Relaxed structures: Fm-3m Au(110) on Fd-3m Y2Ti2O7(110)

6 cells of Au(110) on 1 of Y2Ti2O7(110), with [1-1-1] along [1-10]; the film is strained by +0.1% and +0.1% in the plane and +0.0% along its normal. The learned potential PET-MAD placed the film on the substrate, for up to three pairs of terminations. DFT then relaxed up to 6 Å on each side of the interface, with the rest of the substrate held and the rest of the film rigid, and the same atoms of each slab alone.

The strained slab of Fm-3m Au(110) alone (Au48), relaxed in r2SCAN+rVV10:
48
Lattice="7.1271 0 0 0 10.0793 0 0 0 23.04" pbc="T T F"
Au 2.582 1.627 6.544
Au 4.957 3.307 6.544
Au 0.206 4.987 6.544
Au 2.582 6.667 6.544
Au 4.957 8.347 6.544
Au 0.206 10.027 6.544
Au 4.957 0.787 7.807
Au 0.206 2.467 7.807
Au 2.581 4.147 7.807
Au 4.957 5.827 7.807
Au 0.206 7.507 7.807
Au 2.581 9.186 7.807
Au 2.581 1.628 9.38
Au 4.957 3.308 9.38
Au 0.205 4.988 9.38
Au 2.581 6.668 9.38
Au 4.957 8.348 9.38
Au 0.205 10.027 9.38
Au 4.957 0.789 10.769
Au 0.205 2.469 10.769
Au 2.581 4.149 10.769
Au 4.957 5.828 10.769
Au 0.205 7.508 10.769
Au 2.581 9.188 10.769
Au 2.581 1.629 12.263
Au 4.957 3.309 12.263
Au 0.205 4.989 12.263
Au 2.581 6.668 12.263
Au 4.957 8.348 12.263
Au 0.205 10.028 12.263
Au 4.958 0.789 13.675
Au 0.207 2.469 13.675
Au 2.582 4.149 13.675
Au 4.958 5.828 13.675
Au 0.207 7.508 13.675
Au 2.582 9.188 13.675
Au 2.58 1.623 15.259
Au 4.956 3.303 15.259
Au 0.205 4.983 15.259
Au 2.58 6.663 15.259
Au 4.956 8.343 15.259
Au 0.205 10.023 15.259
Au 4.957 0.782 16.513
Au 0.205 2.462 16.513
Au 2.581 4.142 16.513
Au 4.957 5.822 16.513
Au 0.205 7.501 16.513
Au 2.581 9.181 16.513
